Relaxed crystal structures

KNaO (Cm), relaxed in r2SCAN:
{"group": "Cm", "cell": {"a": 8.183, "b": 8.369, "c": 5.997, "beta": 92.92}, "sites": [["K", "2a", 0, 0, 0], ["K", "2a", 0.307, 0, 0.3149], ["K", "4b", 0.0102, 0.2099, 0.5695], ["Na", "2a", 0.5203, 0, 0.9017], ["Na", "2a", 0.6725, 0, 0.3369], ["Na", "4b", 0.2689, 0.2467, 0.9456], ["O", "2a", 0.2546, 0, 0.7415], ["O", "2a", 0.7575, 0, 0.7023], ["O", "4b", 0.0362, 0.2855, 0.1526]]}

K2Na3La3O7 (P3m1), relaxed in r2SCAN:
{"group": "P3m1", "cell": {"a": 3.731, "c": 22.244}, "sites": [["O", "1a", 0, 0, 0], ["La", "1c", "2/3", "1/3", 0.0533], ["O", "1b", "1/3", "2/3", 0.1072], ["K", "1a", 0, 0, 0.1925], ["O", "1c", "2/3", "1/3", 0.2785], ["La", "1b", "1/3", "2/3", 0.332], ["O", "1a", 0, 0, 0.386], ["K", "1c", "2/3", "1/3", 0.4713], ["O", "1b", "1/3", "2/3", 0.5572], ["La", "1a", 0, 0, 0.6108], ["O", "1c", "2/3", "1/3", 0.6644], ["Na", "1b", "1/3", "2/3", 0.7344], ["Na", "1c", "2/3", "1/3", 0.8299], ["O", "1b", "1/3", "2/3", 0.8312], ["Na", "1b", "1/3", "2/3", 0.9281]]}

K2Na3La3O7 (R3m), relaxed in r2SCAN:
{"group": "R3m", "cell": {"a": 3.731, "c": 64.069}, "sites": [["O", "3a", 0, 0, 0], ["La", "3a", 0, 0, 0.6842], ["O", "3a", 0, 0, 0.3704], ["K", "3a", 0, 0, 0.0652], ["O", "3a", 0, 0, 0.7633], ["La", "3a", 0, 0, 0.4477], ["O", "3a", 0, 0, 0.134], ["K", "3a", 0, 0, 0.8288], ["O", "3a", 0, 0, 0.5269], ["La", "3a", 0, 0, 0.2113], ["O", "3a", 0, 0, 0.8974], ["Na", "3a", 0, 0, 0.5866], ["Na", "3a", 0, 0, 0.9522], ["O", "3a", 0, 0, 0.621], ["Na", "3a", 0, 0, 0.3087]]}

K3Na3La4O9 (R3m), relaxed in r2SCAN:
{"group": "R3m", "cell": {"a": 3.728, "c": 82.74}, "sites": [["O", "3a", 0, 0, 0], ["La", "3a", 0, 0, 0.3471], ["O", "3a", 0, 0, 0.6954], ["K", "3a", 0, 0, 0.0508], ["O", "3a", 0, 0, 0.4082], ["La", "3a", 0, 0, 0.7554], ["O", "3a", 0, 0, 0.1038], ["K", "3a", 0, 0, 0.4592], ["O", "3a", 0, 0, 0.8165], ["La", "3a", 0, 0, 0.1638], ["O", "3a", 0, 0, 0.5121], ["K", "3a", 0, 0, 0.8676], ["O", "3a", 0, 0, 0.2249], ["La", "3a", 0, 0, 0.5722], ["O", "3a", 0, 0, 0.9204], ["Na", "3a", 0, 0, 0.2716], ["Na", "3a", 0, 0, 0.9635], ["O", "3a", 0, 0, 0.2981], ["Na", "3a", 0, 0, 0.6479]]}

K2Na8Ba2O7 (P-3m1), relaxed in r2SCAN:
{"group": "P-3m1", "cell": {"a": 3.948, "c": 23.558}, "sites": [["K", "2d", "2/3", "1/3", 0.0496], ["O", "2d", "1/3", "2/3", 0.0994], ["Ba", "2c", 0, 0, 0.1662], ["O", "2d", "2/3", "1/3", 0.2324], ["Na", "2d", "1/3", "2/3", 0.2672], ["Na", "2d", "2/3", "1/3", 0.3333], ["O", "2d", "1/3", "2/3", 0.3668], ["Na", "2c", 0, 0, 0.3998], ["Na", "2d", "1/3", "2/3", 0.467], ["O", "1b", 0, 0, 0.5]]}

K6Na4Ba2O7 (P-3m1), relaxed in r2SCAN:
{"group": "P-3m1", "cell": {"a": 4.082, "c": 25.106}, "sites": [["K", "2d", "2/3", "1/3", 0.0419], ["O", "2d", "1/3", "2/3", 0.0855], ["K", "2c", 0, 0, 0.129], ["K", "2d", "1/3", "2/3", 0.2125], ["O", "2c", 0, 0, 0.2562], ["Ba", "2d", "2/3", "1/3", 0.3168], ["O", "2d", "1/3", "2/3", 0.3763], ["Na", "2c", 0, 0, 0.4081], ["Na", "2d", "1/3", "2/3", 0.4697], ["O", "1b", 0, 0, 0.5]]}

K4Na6Ba2O7 (P-3m1), relaxed in r2SCAN:
{"group": "P-3m1", "cell": {"a": 4.008, "c": 24.523}, "sites": [["O", "1a", 0, 0, 0], ["K", "2d", "1/3", "2/3", 0.0462], ["K", "2c", 0, 0, 0.1366], ["O", "2d", "1/3", "2/3", 0.183], ["Ba", "2d", "2/3", "1/3", 0.2463], ["O", "2c", 0, 0, 0.3087], ["Na", "2d", "1/3", "2/3", 0.3418], ["Na", "2c", 0, 0, 0.405], ["O", "2d", "1/3", "2/3", 0.4366], ["Na", "2d", "2/3", "1/3", 0.4678]]}

K3Na3La4O9 (R3m), relaxed in LDA:
{"group": "R3m", "cell": {"a": 3.659, "c": 79.72}, "sites": [["O", "3a", 0, 0, 0.6667], ["La", "3a", 0, 0, 0.3481], ["O", "3a", 0, 0, 0.0294], ["K", "3a", 0, 0, 0.7194], ["O", "3a", 0, 0, 0.4089], ["La", "3a", 0, 0, 0.0906], ["O", "3a", 0, 0, 0.7721], ["K", "3a", 0, 0, 0.1301], ["O", "3a", 0, 0, 0.4864], ["La", "3a", 0, 0, 0.8346], ["O", "3a", 0, 0, 0.1826], ["K", "3a", 0, 0, 0.5392], ["O", "3a", 0, 0, 0.8954], ["La", "3a", 0, 0, 0.2437], ["O", "3a", 0, 0, 0.5915], ["Na", "3a", 0, 0, 0.9432], ["O", "3a", 0, 0, 0.2958], ["Na", "3a", 0, 0, 0.6295], ["Na", "3a", 0, 0, 0.9821]]}
